Relaxed structures: La2AgSi3

One point defect at a time was put into La2AgSi3: La vacancy; O interstitial. The perfect cell has 24 atoms. Its lattice was held, and the atoms relaxed.

La2AgSi3 (P-6m2), relaxed in LDA (our DFT code):
{"group": "P-6m2", "cell": {"a": 4.19, "c": 8.475}, "sites": [["Ag", "1c", "1/3", "2/3", 0], ["La", "2g", 0, 0, 0.2536], ["Si", "1d", "1/3", "2/3", 0.5], ["Si", "1e", "2/3", "1/3", 0], ["Si", "1f", "2/3", "1/3", 0.5]]}

A neutral La vacancy in La2AgSi3 (P-6m2), 24-atom cell, relaxed in r2SCAN (our DFT code):
{"group": "P3m1", "cell": {"a": 8.517, "c": 8.71}, "sites": [["Ag", "1c", "2/3", "1/3", 0.9963], ["Ag", "3d", 0.1634, 0.3268, 0.0066], ["La", "1a", 0, 0, 0.7468], ["La", "3d", 0.0019, 0.501, 0.7494], ["La", "3d", 0.5009, 0.0018, 0.2541], ["Si", "1b", "1/3", "2/3", 0.0101], ["Si", "1b", "1/3", "2/3", 0.4997], ["Si", "1c", "2/3", "1/3", 0.5036], ["Si", "3d", 0.1682, 0.3365, 0.4985], ["Si", "3d", 0.337, 0.1685, 0.9916], ["Si", "3d", 0.3378, 0.1689, 0.4962]]}

A neutral La vacancy in La2AgSi3 (P-6m2), 24-atom cell, relaxed in PBEsol (VASP):
{"group": "P3m1", "cell": {"a": 8.446, "c": 8.522}, "sites": [["Ag", "1a", 0, 0, 0.9973], ["Ag", "3d", 0.0066, 0.5033, 0.007], ["La", "1b", "1/3", "2/3", 0.746], ["La", "3d", 0.3317, 0.1659, 0.255], ["La", "3d", 0.3368, 0.1684, 0.749], ["Si", "1a", 0, 0, 0.5027], ["Si", "1c", "2/3", "1/3", 0.014], ["Si", "1c", "2/3", "1/3", 0.4995], ["Si", "3d", 0.1649, 0.3298, 0.4975], ["Si", "3d", 0.165, 0.3301, 0.9901], ["Si", "3d", 0.5011, 0.0023, 0.4968]]}

A neutral La vacancy in La2AgSi3 (P-6m2), 24-atom cell, relaxed in LDA (our DFT code):
{"group": "P3m1", "cell": {"a": 8.379, "c": 8.475}, "sites": [["Ag", "1c", "2/3", "1/3", 0.9978], ["Ag", "3d", 0.1638, 0.3275, 0.0059], ["La", "1a", 0, 0, 0.7468], ["La", "3d", 0.0032, 0.5016, 0.7494], ["La", "3d", 0.5007, 0.0013, 0.2541], ["Si", "1b", "1/3", "2/3", 0.0133], ["Si", "1b", "1/3", "2/3", 0.4995], ["Si", "1c", "2/3", "1/3", 0.502], ["Si", "3d", 0.1678, 0.3356, 0.497], ["Si", "3d", 0.3359, 0.168, 0.9911], ["Si", "3d", 0.3368, 0.1684, 0.4979]]}

A neutral O interstitial in La2AgSi3 (P-6m2), 24-atom cell, relaxed in r2SCAN (our DFT code):
{"group": "P3m1", "cell": {"a": 8.517, "c": 8.71}, "sites": [["Ag", "1a", 0, 0, 0.9791], ["Ag", "3d", 0.5005, 0.0009, 0.0022], ["La", "1b", "1/3", "2/3", 0.2559], ["La", "1b", "1/3", "2/3", 0.7485], ["La", "3d", 0.3215, 0.1608, 0.2536], ["La", "3d", 0.3366, 0.1683, 0.7461], ["O", "1a", 0, 0, 0.3231], ["Si", "1a", 0, 0, 0.5191], ["Si", "1c", "2/3", "1/3", 0.4972], ["Si", "1c", "2/3", "1/3", 0.9978], ["Si", "3d", 0.1673, 0.3347, 0.9984], ["Si", "3d", 0.1737, 0.3475, 0.5083], ["Si", "3d", 0.5004, 0.0008, 0.5008]]}

A neutral O interstitial in La2AgSi3 (P-6m2), 24-atom cell, relaxed in PBEsol (VASP):
{"group": "P3m1", "cell": {"a": 8.446, "c": 8.522}, "sites": [["Ag", "1a", 0, 0, 0.9759], ["Ag", "3d", 0.5004, 0.0008, 0.0027], ["La", "1b", "1/3", "2/3", 0.2563], ["La", "1b", "1/3", "2/3", 0.7479], ["La", "3d", 0.3209, 0.1605, 0.2542], ["La", "3d", 0.3378, 0.1689, 0.7456], ["O", "1a", 0, 0, 0.3201], ["Si", "1a", 0, 0, 0.5228], ["Si", "1c", "2/3", "1/3", 0.4963], ["Si", "1c", "2/3", "1/3", 0.9999], ["Si", "3d", 0.1673, 0.3346, 0.9976], ["Si", "3d", 0.1728, 0.3457, 0.5092], ["Si", "3d", 0.5003, 0.0006, 0.5006]]}

A neutral O interstitial in La2AgSi3 (P-6m2), 24-atom cell, relaxed in LDA (our DFT code):
{"group": "P3m1", "cell": {"a": 8.379, "c": 8.475}, "sites": [["Ag", "1a", 0, 0, 0.9761], ["Ag", "3d", 0.5004, 0.0009, 0.0026], ["La", "1b", "1/3", "2/3", 0.2556], ["La", "1b", "1/3", "2/3", 0.7485], ["La", "3d", 0.3211, 0.1605, 0.2536], ["La", "3d", 0.3377, 0.1688, 0.7461], ["O", "1a", 0, 0, 0.3203], ["Si", "1a", 0, 0, 0.5219], ["Si", "1c", "2/3", "1/3", 0.0002], ["Si", "1c", "2/3", "1/3", 0.4963], ["Si", "3d", 0.1673, 0.3346, 0.9979], ["Si", "3d", 0.1728, 0.3456, 0.5096], ["Si", "3d", 0.5003, 0.0006, 0.5002]]}
